Relaxed structures: Ta3Ba on amorphous HfO2

The learned potential PET-MAD made the oxide and the electrode by melting and quenching. DFT then relaxed the atoms toward forces of 0.1 eV/Å.

A periodic stack of oxide and electrode (Ba10Hf42O84Ta31), relaxed in r2SCAN:
167
Lattice="10.5 0 0 0 10.5 0 0 0 25.4068" pbc="T T T"
O 3.882 3.614 0.019
O 9.659 0.085 0.122
Hf 2.829 1.857 0.191
O 4.433 8.494 0.263
O 8.391 3.427 0.401
Hf 6.432 2.801 0.556
O 1.493 8.509 0.577
Hf 5.747 6.901 0.717
Hf 5.299 10.239 0.669
O 9.9 5.517 0.774
O 6.953 8.889 1.049
O 3.95 6.154 1.091
O 4.676 1.673 1.392
Hf 10.373 3.648 1.398
O 7.634 6.235 1.493
Hf 0.79 6.835 1.618
O 2.221 0.433 1.655
O 2.099 3.065 1.823
Hf 0.16 10.017 1.808
O 9.764 8.114 1.929
O 5.732 4.045 2.221
Hf 3.707 4.487 2.164
O 10.341 1.691 2.266
O 7.022 1.757 2.301
O 0.859 5.022 2.693
O 4.914 10.023 2.662
Hf 7.866 8.245 2.825
O 5.938 7.047 2.889
O 8.82 10.136 2.92
O 1.897 7.744 3.139
Hf 7.245 5.08 3.201
O 8.9 3.78 3.258
Hf 5.206 1.442 3.45
Hf 3.073 9.414 3.382
Hf 8.626 1.558 3.524
Hf 1.906 1.767 3.471
O 3.81 2.98 3.808
O 3.557 5.617 3.788
O 1.079 10.327 3.804
O 8.214 6.63 4.114
O 3.445 0.647 4.419
O 6.845 8.901 4.545
Hf 0.118 4.6 4.572
O 0.686 2.651 4.679
O 3.984 8.31 4.691
O 6.745 1.402 4.753
O 6.003 4.939 4.816
Hf 5.666 7.147 4.937
O 0.242 6.601 4.958
Hf 2.285 6.93 5.137
O 9.126 0.916 5.394
Hf 3.957 4.377 5.526
O 1.938 4.79 5.574
O 9.222 4.693 6.019
O 1.642 8.683 6.027
Hf 7.515 10.182 5.974
O 9.181 8.897 6.088
Hf 0.369 10.269 6.114
O 4.148 6.361 6.163
Hf 9.076 6.765 6.22
O 7.01 6.924 6.495
O 4.166 2.701 6.711
O 5.757 0.103 6.92
Ba 7.133 3.104 6.944
O 1.707 0.965 7.046
Hf 3.803 0.725 7.318
Ba 0.548 3.595 7.742
Ta 1.391 8.015 8.059
Ta 4.103 6.225 8.209
Ta 9.352 8.975 8.305
Ta 3.86 3.636 8.616
Ta 7.124 7 8.562
Ta 6.161 9.912 8.894
Ta 1.375 0.528 9.16
Ta 9.214 0.725 9.639
Ta 3.302 9.21 9.62
Ta 6.292 4.445 9.68
Ta 9.611 6.592 9.836
Ta 2.132 6.02 10.028
Ta 4.221 1.635 10.186
Ta 5.249 7.422 10.411
Ta 7.037 1.359 10.796
Ta 0.574 8.687 10.808
Ta 7.902 8.895 10.86
Ta 2.192 3.151 11.019
Ta 4.31 5.017 11.399
Ta 7.373 6.01 11.498
Ta 5.186 9.991 11.7
Ta 2.325 0.275 12.02
Ba 9.415 3.459 12.15
Ta 0.819 6.19 12.236
Ta 3.15 7.883 12.164
Ta 9.957 0.218 12.332
Ta 9.089 7.801 13.005
Ta 6.063 7.741 13.07
Ta 7.422 10.47 13.307
Ba 5.265 2.744 13.467
Ta 1.133 8.783 13.795
Ta 3.898 9.628 14.068
Ta 9.394 9.866 14.875
Ba 3.282 6.215 15.161
Ba 1.807 1.558 15.347
Ba 9.667 5.899 15.627
Ba 6.127 9.172 16.61
Ba 8.191 2.254 17.168
Ba 0.648 9.168 18.016
O 2.381 1.041 18.271
O 9.948 6.622 18.29
O 7.109 4.553 18.426
O 7.182 8.083 18.756
Hf 0.959 2.347 18.866
Hf 7.98 6.286 18.987
O 1.596 4.195 19.137
O 5.33 10.284 19.076
O 9.681 1.945 19.549
Hf 3.818 0.921 19.694
O 4.399 2.943 19.659
Hf 0.711 5.947 19.817
Hf 6.076 4.074 20.131
Hf 6.646 9.269 20.285
O 8.797 9.918 20.301
O 2.803 6.039 20.427
O 9.26 5.688 20.469
O 2.702 9.748 20.543
O 6.63 5.961 20.567
O 2.104 2.006 20.772
O 0.733 7.785 20.859
O 7.601 3.132 20.957
Hf 2.864 3.981 20.978
Hf 8.677 1.274 21.195
O 6.729 0.619 21.256
O 5.078 8.123 21.252
Hf 2.982 7.832 21.357
O 0.811 4.675 21.59
O 4.777 4.496 21.691
O 7.832 8.086 21.682
Hf 9.772 8.832 21.807
O 4.239 0.989 21.857
Hf 8.94 4.446 21.974
O 0.227 0.187 22.138
Hf 2.39 0.329 22.338
Hf 6.372 7.022 22.547
O 9.61 2.631 22.551
O 7.313 5.173 22.97
O 2.211 6.617 22.977
Hf 5.857 0.808 23.147
O 2.822 3.781 23.068
O 2.775 9.001 23.105
O 8.409 0.429 23.183
Hf 1.253 4.959 23.648
O 9.754 5.289 23.613
O 6.236 9.359 23.587
O 9.607 8.499 23.71
O 5.982 2.75 23.824
Hf 4.787 4.4 23.75
O 4.766 6.518 23.837
Hf 10.199 1.317 23.984
O 1.673 0.984 24.119
O 4.188 0.644 24.534
O 7.33 7.259 24.494
Hf 8.034 9.359 24.601
Hf 2.843 7.616 24.72
O 0.608 3.071 24.983
Hf 8.229 5.444 25.011
O 6.8 0.787 25.208
O 6.2 4.892 25.287
O 1.735 5.969 25.353

A periodic stack of oxide and electrode (Ba10Hf42O84Ta31), relaxed in r2SCAN:
167
Lattice="10.5 0 0 0 10.5 0 0 0 24.7466" pbc="T T T"
Hf 1.14 0.228 0.13
O 5.283 3.675 0.141
O 9.383 0.321 0.358
Hf 4.358 5.622 0.567
O 2.925 7.266 0.584
O 9.195 7.36 0.589
O 7.244 9.122 0.645
O 7.553 5.393 0.73
Hf 7.822 3.443 0.767
Hf 0.815 7.076 1.023
Hf 3.798 2.628 1.315
O 5.181 0.996 1.379
O 2.54 9.834 1.523
O 9.785 3.115 1.585
O 5.399 7.1 1.599
Hf 7.413 7.363 1.607
O 1.881 3.31 1.73
Hf 4.219 8.785 1.902
O 0.737 0.756 2.085
O 7.408 2.18 2.192
O 4.272 4.542 2.266
Hf 9.229 1.072 2.425
O 0.573 5.644 2.531
O 0.279 8.135 2.746
Hf 0.546 3.666 3.212
O 2.968 7.918 3.243
O 7.793 10.473 3.209
Hf 1.432 9.691 3.279
Hf 5.987 1.104 3.379
O 4.011 2.229 3.37
O 7.635 7.918 3.442
O 5.149 9.676 3.459
O 8.235 5.456 3.89
O 9.424 2.421 4.061
Hf 4.562 4.168 4.235
Hf 10.21 6.613 4.22
O 10.178 10.381 4.182
O 1.448 2.361 4.513
O 6.419 3.101 4.546
O 2.781 4.962 4.719
O 5.197 6.068 4.671
O 2.747 10.097 4.768
O 10.442 4.748 4.926
Hf 3.146 6.917 4.917
Hf 8.291 9.523 4.995
Hf 7.117 6.663 5.145
Hf 8.381 3.844 5.302
O 6.753 0.387 5.435
Hf 3.094 1.507 5.357
O 1.243 7.22 5.406
O 9.041 7.668 5.484
Hf 4.907 9.63 5.576
Hf 10.382 1.417 5.787
O 6.598 8.48 5.952
O 4.174 3.142 6.078
Hf 5.904 1.989 6.297
O 3.825 8.063 6.399
O 7.61 5.281 6.476
O 9.351 10.357 6.589
O 9.726 3.024 6.72
O 1.6 1.218 6.78
O 4.452 0.501 6.97
Ba 1.527 4.282 7.066
Ba 1.352 9.128 7.52
Ba 8.371 4.081 8.872
Ba 8.086 10.097 8.996
Ba 4.788 7.667 9.277
Ba 4.416 2.104 9.394
Ta 0.949 6.107 11.024
Ta 1.711 3.384 11.205
Ta 0.238 8.883 11.249
Ta 8.267 6.923 11.444
Ta 2.401 0.503 11.566
Ta 10.196 1.226 11.575
Ta 3.854 5.468 11.634
Ta 7.339 1.892 11.915
Ta 6.516 4.665 11.903
Ta 5.259 10.312 11.888
Ta 2.767 8.193 12.327
Ta 9.507 3.957 12.429
Ta 8.371 9.567 12.621
Ta 4.423 2.715 12.852
Ta 5.644 7.67 12.851
Ta 10.292 6.967 13.276
Ta 1.887 5.032 13.416
Ta 1.408 2.269 13.79
Ta 0.818 9.988 13.794
Ta 3.606 0.071 14.027
Ta 7.724 6.181 14.007
Ta 6.485 0.65 14.253
Ta 9.175 1.494 14.252
Ta 7.109 3.484 14.33
Ta 4.763 5.164 14.284
Ta 9.882 4.461 15.109
Ta 4.81 2.276 15.828
Ta 2.577 3.876 15.89
Ba 2.572 7.418 15.89
Ba 9.283 8.777 16.095
Ta 2.318 0.669 16.285
Ta 7.563 1.916 16.563
Ba 5.433 9.142 16.649
Ta 0.373 2.363 16.687
Ba 7.024 5.516 17.403
O 2.387 5.178 17.546
O 0.61 7.352 17.74
Hf 0.36 5.287 17.752
O 7.516 8.236 17.932
O 7.487 0.944 18.346
O 2.724 10.128 18.274
O 0.801 3.176 18.656
Hf 0.937 9.039 18.762
Hf 2.584 1.914 18.905
O 7.018 3.465 18.913
O 3.878 7.476 18.902
O 9.706 9.875 18.868
Hf 5.733 1.847 19.072
O 4.049 3.338 19.122
Hf 3.615 5.393 19.153
Hf 7.743 9.572 19.26
O 5.689 10.069 19.28
O 9.626 5.096 19.421
Hf 3.956 9.273 19.876
O 7.181 5.884 20.283
O 0.199 7.821 20.314
O 3.887 0.941 20.439
O 2.015 5.096 20.382
O 2.027 9.384 20.581
Hf 0.405 3.711 20.698
Hf 7.714 3.913 20.696
Hf 9.074 6.78 20.675
O 1.594 2.028 20.839
O 7.641 8.267 20.835
O 4.491 5.646 20.998
O 6.447 2.373 21.147
O 9.237 2.534 21.276
O 4.723 8.431 21.687
O 9.308 5.108 21.805
Hf 6.1 6.775 21.793
Hf 0.828 8.689 22.081
Hf 2.97 1.389 22.235
O 3.781 3.283 22.296
Hf 2.898 5.2 22.32
O 6.782 4.669 22.523
O 10.014 10.169 22.526
O 1.205 4.059 22.561
O 2.121 7.139 22.575
O 9.706 7.462 22.636
Hf 5.657 2.996 22.896
Hf 9.037 1.473 23.025
O 4.89 1.041 23.108
O 2.394 9.971 23.095
O 7.603 10.348 23.067
O 7.367 7.204 23.349
O 4.636 6.389 23.409
Hf 3.62 8.254 23.385
O 0.442 1.779 23.689
Hf 8.85 5.747 23.715
Hf 8.833 8.956 23.941
O 9.152 3.608 23.956
O 7.197 2.062 24.087
Hf 6.13 0.179 24.443
O 2.79 4.679 24.451
O 0.578 8.769 24.477
O 2.674 1.777 24.554
Hf 0.917 3.603 24.584
O 0.229 5.554 24.591
O 4.737 9.224 24.686

A periodic stack of oxide and electrode (Ba10Hf42O84Ta31), relaxed in r2SCAN:
167
Lattice="10.5 0 0 0 10.5 0 0 0 24.9604" pbc="T T T"
Hf 5.581 1.621 0.121
Hf 5.531 6.667 0.37
Hf 8.298 9.355 0.365
O 1.817 0.078 0.592
O 4.482 0.037 0.734
O 9.768 7.905 0.773
O 1.204 5.151 0.868
O 1.974 7.746 1.02
O 6.717 8.332 1.134
O 7.012 0.582 1.27
O 3.88 5.488 1.408
O 4.28 8.052 1.382
O 6.943 5.407 1.474
O 2.698 2.995 1.633
O 9.26 4.173 1.617
O 0.371 1.954 1.722
O 5.398 2.83 1.659
O 9.13 9.938 2.196
Hf 0.712 3.86 2.336
Hf 5.461 9.572 2.33
Hf 2.107 0.801 2.561
Hf 4.188 3.859 2.82
Hf 3.112 6.981 2.81
Hf 10.245 8.226 2.786
Hf 8.054 0.993 3.063
Hf 8.112 4.922 3.187
O 0.986 6.625 3.17
O 3.877 0.16 3.293
O 1.19 9.666 3.273
O 8.749 6.856 3.38
O 4.596 5.674 3.731
O 4.605 8.278 3.747
O 7.499 2.96 3.797
O 2.22 4.272 3.752
O 6.772 10.289 3.853
O 10.042 4.349 4.037
O 9.614 1.215 4.354
O 1.786 1.619 4.391
O 4.577 3.079 4.668
O 9.664 8.741 4.724
O 2.634 7.051 4.859
O 7.309 5.426 4.976
Hf 1.11 5.573 5.084
Hf 3.889 9.523 5.195
Hf 0.391 10.312 5.278
Hf 8.487 7.16 5.426
Hf 2.71 2.962 5.659
Hf 6.488 3.435 5.67
Hf 4.387 6.161 5.678
Hf 9.694 2.57 5.912
O 6.956 8.254 6.002
O 2.111 9.623 5.984
O 5.17 0.184 6.11
O 2.845 5.021 6.23
O 10.2 6.423 6.246
O 0.821 3.733 6.263
Hf 7.256 10.326 6.315
O 4.363 8.011 6.523
O 8.267 3.725 6.748
O 0.477 1.207 6.804
O 5.433 4.744 6.758
O 3.483 2.083 7.191
Ta 5.909 7.817 7.909
Ta 5.053 1.03 7.998
Ba 2.02 7.956 7.981
Ta 9.643 0.326 8.161
Ta 7.586 2.194 8.201
Ba 9.512 5.155 8.6
Ta 5.827 4.446 8.768
Ba 1.873 2.436 9.125
Ta 7.2 9.856 9.064
Ta 4.529 9.534 9.856
Ta 4.562 6.268 10.245
Ta 7.087 6.936 10.155
Ta 9.424 8.713 10.272
Ta 8.855 1.033 10.705
Ta 6.019 1.491 10.767
Ta 1.179 10.028 11.187
Ta 4.414 3.719 11.283
Ta 7.138 4.139 11.299
Ta 6.915 9.292 11.755
Ta 3.547 0.937 11.996
Ba 1.579 6.364 12.216
Ta 4.239 8.434 12.207
Ta 8.429 6.816 12.357
Ta 5.644 5.935 12.864
Ta 9.531 9.645 12.873
Ba 0.481 2.662 13.024
Ta 7.579 1.109 13.177
Ta 5.638 2.877 13.602
Ta 2.264 9.742 13.769
Ta 5.237 10.293 14.07
Ta 7.075 8.241 14.25
Ta 4.222 7.581 14.73
Ta 3.351 1.654 14.95
Ba 7.878 4.986 15.251
Ba 0.207 7.509 15.543
Ba 8.946 0.405 16.31
Ta 3.314 9.582 16.294
Ta 5.487 1.14 16.409
Ta 5.857 8.825 16.651
Ba 4.593 4.776 16.828
Ba 0.647 4.14 17.197
Hf 2.709 1.633 17.845
O 10.351 7.827 18.052
O 0.67 1.296 18.151
O 4.843 1.433 18.388
O 2.762 10.066 18.383
O 2.954 3.55 18.57
Hf 0.774 9.55 18.704
O 6.283 8.384 18.871
O 9.239 10.181 18.891
O 9.742 3.431 19.036
O 8.251 5.909 19.148
Hf 4.684 9.9 19.112
O 6.236 4.153 19.245
O 1.247 5.548 19.444
O 7.7 2.024 19.491
O 4.292 6.064 19.623
Hf 6.216 6.448 19.689
Hf 10.188 6.761 19.712
Hf 9.801 1.521 19.827
Hf 5.659 2.31 20.102
Hf 8.17 4.033 20.101
Hf 2.896 4.714 20.12
Hf 7.785 9.489 20.125
O 1.097 8.239 20.338
O 0.925 0.261 20.447
O 6.068 0.07 20.572
O 3.814 1.341 20.76
O 8.963 7.989 20.849
O 3.831 9.049 20.912
O 4.411 3.771 21.349
O 8.646 0.319 21.406
O 1.746 3.494 21.445
O 6.833 5.435 21.436
O 9.583 5.43 21.392
O 6.514 7.997 21.415
O 9.473 2.766 21.519
Hf 1.954 9.524 21.714
O 6.826 2.811 21.751
Hf 2.904 2.022 22.361
Hf 8.136 6.879 22.392
Hf 5.304 9.465 22.36
Hf 0.188 4.177 22.651
Hf 8.185 1.618 22.842
Hf 5.73 4.288 22.82
O 1.306 0.775 22.857
O 3.566 10.341 23.102
O 6.436 0.485 23.409
O 1.69 5.504 23.389
O 1.621 8.389 23.445
O 8.212 8.389 23.594
O 4.219 2.732 23.837
O 9.553 5.755 23.896
O 6.919 5.862 23.889
O 4.858 8.161 23.877
O 1.569 2.981 23.998
O 9.486 3.061 23.983
O 4.449 5.376 23.966
O 6.902 3.149 24.25
O 9.201 0.486 24.33
Hf 0.738 6.91 24.648
Hf 0.495 1.352 24.665
Hf 2.848 4.388 24.797
Hf 3.166 9.119 24.835
Hf 8.226 4.567 24.947
